Relaxed crystal structures

ZnNi2WO6 (R3), relaxed in r2SCAN:
{"group": "R3", "cell": {"a": 5.095, "c": 13.918}, "sites": [["Zn", "3a", 0, 0, 0], ["Ni", "3a", 0, 0, 0.2206], ["Ni", "3a", 0, 0, 0.7217], ["W", "3a", 0, 0, 0.5206], ["O", "9b", 0.0185, 0.6818, 0.127], ["O", "9b", 0.0442, 0.371, 0.2869]]}

Sr4CuZnW2O12 (P4/m), relaxed in r2SCAN:
{"group": "P4/m", "cell": {"a": 5.481, "c": 8.268}, "sites": [["Sr", "4i", 0, 0.5, 0.2506], ["Cu", "1a", 0, 0, 0], ["Zn", "1d", 0.5, 0.5, 0.5], ["W", "1b", 0, 0, 0.5], ["W", "1c", 0.5, 0.5, 0], ["O", "2g", 0, 0, 0.2688], ["O", "2h", 0.5, 0.5, 0.2331], ["O", "4j", 0.2165, 0.2948, 0], ["O", "4k", 0.1939, 0.7093, 0.5]]}

Mn2FeWO6 (P1), relaxed in r2SCAN+U:
{"group": "P1", "cell": {"a": 5.286, "b": 5.292, "c": 5.53, "alpha": 117.43, "beta": 91.47, "gamma": 119.3}, "sites": [["Mn", "1a", 0, 0, 0], ["Mn", "1a", 0.4925, 0.9879, 0.4835], ["Fe", "1a", 0.7721, 0.5459, 0.3276], ["W", "1a", 0.2813, 0.5623, 0.8448], ["O", "1a", 0.0815, 0.7247, 0.1225], ["O", "1a", 0.1636, 0.7042, 0.6335], ["O", "1a", 0.399, 0.4706, 0.1296], ["O", "1a", 0.5326, 0.4598, 0.6458], ["O", "1a", 0.6447, 0.0335, 0.1155], ["O", "1a", 0.9291, 0.1088, 0.6478]]}

NaYZnWO6 (P21), relaxed in r2SCAN:
{"group": "P2_1", "cell": {"a": 5.354, "b": 5.532, "c": 7.764, "beta": 90.29}, "sites": [["Na", "2a", 0.2515, 0, 0.0023], ["Y", "2a", 0.266, 0.1017, 0.5011], ["Zn", "2a", 0.2477, 0.5507, 0.7527], ["W", "2a", 0.2364, 0.5374, 0.236], ["O", "2a", 0.0579, 0.2096, 0.779], ["O", "2a", 0.0816, 0.2336, 0.2162], ["O", "2a", 0.1417, 0.499, 0.4953], ["O", "2a", 0.327, 0.5671, 0.0112], ["O", "2a", 0.4348, 0.8115, 0.3152], ["O", "2a", 0.4674, 0.8412, 0.6852]]}

ZnMn2WO6 (R3), relaxed in r2SCAN:
{"group": "R3", "cell": {"a": 5.257, "c": 13.942}, "sites": [["Mn", "3a", 0, 0, 0], ["Mn", "3a", 0, 0, 0.4943], ["Zn", "3a", 0, 0, 0.7248], ["W", "3a", 0, 0, 0.211], ["O", "9b", 0.0081, 0.3748, 0.9424], ["O", "9b", 0.0557, 0.6857, 0.7818]]}
